Relaxed structures: P42/ncm AuI(001) on F-43m AlSb(110)

3 cells of AuI(001) on 2 of AlSb(110), with [100] along [1-10]; the film is strained by +1.9% and −3.9% in the plane and +1.1% along its normal. The learned potential PET-MAD placed the film on the substrate, for up to three pairs of terminations. DFT then relaxed up to 6 Å on each side of the interface, with the rest of the substrate held and the rest of the film rigid, and the same atoms of each slab alone.

The interface (22 Al, 18 Au, 18 I and 22 Sb atoms), relaxed in r2SCAN+rVV10:
80
Lattice="4.3594 0 0 0 12.3304 0 0 0 57.6" pbc="T T F"
Sb 2.175 1.735 6.872
Sb 2.175 7.9 6.872
Al 4.353 0.486 7.682
Al 4.353 6.652 7.682
Al 2.182 3.056 9.199
Al 2.182 9.221 9.199
Sb 0.002 4.606 9.338
Sb 0.002 10.772 9.338
Al 4.359 0.02 11.498
Sb 2.181 1.57 11.452
Al 4.359 6.186 11.498
Sb 2.181 7.736 11.452
Al 2.18 3.083 13.655
Sb 0 4.624 13.655
Al 2.18 9.248 13.655
Sb 0 10.789 13.655
Al 0 0 15.834
Sb 2.18 1.541 15.834
Al 0 6.165 15.834
Sb 2.18 7.707 15.834
Al 2.18 3.083 18.014
Sb 0 4.624 18.014
Al 2.18 9.248 18.014
Sb 0 10.789 18.014
Al 0 0 20.194
Sb 2.18 1.541 20.194
Al 0 6.165 20.194
Sb 2.18 7.707 20.194
Al 2.18 3.083 22.374
Sb 0 4.624 22.374
Al 2.18 9.248 22.374
Sb 0 10.789 22.374
Al 4.353 0.016 24.532
Al 4.355 6.169 24.537
Sb 2.172 1.567 24.577
Sb 2.176 7.722 24.567
Sb 4.346 4.592 26.712
Sb 4.354 10.77 26.703
Al 2.167 3.039 26.832
Al 2.173 9.222 26.796
Al 4.354 0.447 28.41
Al 4.335 6.639 28.366
Sb 2.155 7.925 29.138
Sb 2.175 1.729 29.175
I 0.022 11.513 32.075
I 4.299 3.347 32.187
I 4.331 7.436 32.357
Au 1.065 0.244 34.264
Au 3.181 2.301 34.328
Au 3.309 10.562 34.315
Au 0.988 4.333 34.402
Au 1.134 8.51 34.446
Au 3.202 6.378 34.475
I 2.078 1.26 36.48
I 2.302 9.562 36.545
I 2.041 5.356 36.597
I 4.315 3.339 39.307
I 4.315 7.449 39.307
I 4.315 11.559 39.307
Au 3.23 0.266 41.47
Au 1.048 2.321 41.474
Au 3.23 4.376 41.47
Au 1.048 6.431 41.474
Au 3.23 8.486 41.47
Au 1.048 10.541 41.474
I 2.138 1.291 43.635
I 2.138 5.401 43.635
I 2.138 9.512 43.635
I 4.305 3.363 46.38
I 4.305 7.473 46.38
I 4.305 11.583 46.38
Au 1.04 0.276 48.554
Au 3.211 2.324 48.553
Au 1.04 4.386 48.554
Au 3.211 6.434 48.553
Au 1.04 8.496 48.554
Au 3.211 10.544 48.553
I 2.131 1.302 50.738
I 2.131 5.412 50.738
I 2.131 9.522 50.738

The strained slab of P42/ncm AuI(001) alone (18 Au and 18 I atoms), relaxed in r2SCAN+rVV10:
36
Lattice="4.3594 0 0 0 12.3304 0 0 0 32" pbc="T T F"
I 4.305 3.342 6.748
I 4.305 7.452 6.748
I 4.305 11.562 6.748
Au 1.033 0.257 8.918
Au 3.217 2.315 8.917
Au 1.033 4.367 8.918
Au 3.217 6.425 8.917
Au 1.033 8.477 8.918
Au 3.217 10.535 8.917
I 2.125 1.287 11.08
I 2.125 5.397 11.08
I 2.125 9.508 11.08
I 4.308 3.342 13.828
I 4.308 7.452 13.828
I 4.308 11.562 13.828
Au 3.223 0.269 15.991
Au 1.04 2.323 15.996
Au 3.223 4.379 15.991
Au 1.04 6.433 15.996
Au 3.223 8.489 15.991
Au 1.04 10.543 15.996
I 2.131 1.294 18.157
I 2.131 5.404 18.157
I 2.131 9.514 18.157
I 4.297 3.365 20.901
I 4.297 7.476 20.901
I 4.297 11.586 20.901
Au 1.033 0.278 23.076
Au 3.203 2.326 23.074
Au 1.033 4.388 23.076
Au 3.203 6.436 23.074
Au 1.033 8.498 23.076
Au 3.203 10.547 23.074
I 2.123 1.305 25.26
I 2.123 5.415 25.26
I 2.123 9.525 25.26
